Relaxed surfaces of Y3Si4 (Cmcm)

Miller indices refer to the conventional cell with roughly a = 4.0 Å, b = 10.5 Å, c = 13.7 Å. A slab's termination, or an adsorbate's site, needn't be the most stable one. Unless it was free, the lattice is the bulk crystal's, which may come from another functional.

A (010) slab with OH added as an adsorbate (HOSi32Y24), relaxed in RPBE with the first 36 atoms held:
58
Lattice="8.0176 0 0 0 13.8444 0 0 0 25.9065" pbc="T T F"
Y 0 10.383 6.684
Y 4.009 10.383 6.772
Si 0 7.355 6.907
Si 0 13.411 6.907
Si 2.037 8.447 7.528
Si 5.98 8.447 7.528
Si 2.037 12.32 7.528
Si 5.98 12.32 7.528
Y 1.908 1.355 8.366
Y 6.109 1.355 8.366
Y 1.908 5.567 8.366
Y 6.109 5.567 8.366
Si 4.009 3.461 8.885
Si 0 3.461 9.023
Si 1.992 10.383 9.055
Si 6.026 10.383 9.055
Y 0 8.315 9.83
Y 4.009 8.292 9.831
Y 0 12.452 9.83
Y 4.009 12.474 9.831
Si 4.009 1.492 10.448
Si 4.009 5.43 10.448
Si 0 1.467 10.573
Si 0 5.456 10.573
Y 2.024 3.461 11.337
Y 5.994 3.461 11.337
Si 1.985 0 11.703
Si 6.032 0 11.703
Si 1.985 6.922 11.703
Si 6.032 6.922 11.703
Y 2.024 10.383 12.07
Y 5.994 10.383 12.07
Si 0 8.389 12.833
Si 0 12.378 12.833
Si 4.009 8.414 12.958
Si 4.009 12.352 12.958
Y -0.001 1.401 13.569
Y 4.008 1.377 13.577
Y -0.001 5.521 13.569
Y 4.008 5.545 13.577
Si 1.975 3.461 14.362
Si 6.041 3.461 14.364
Si 0 10.383 14.382
Si 4.008 10.383 14.522
Y 1.907 8.276 15.048
Y 6.11 8.276 15.048
Y 1.907 12.491 15.048
Y 6.11 12.49 15.048
Si 2.047 1.532 15.856
Si 5.969 1.531 15.857
Si 2.047 5.39 15.855
Si 5.969 5.391 15.856
Si 0 0.458 16.477
Si 0 6.465 16.477
Y 0 3.461 16.747
Y 4.008 3.462 16.997
O 3.996 3.466 19.03
H 3.969 3.469 19.992
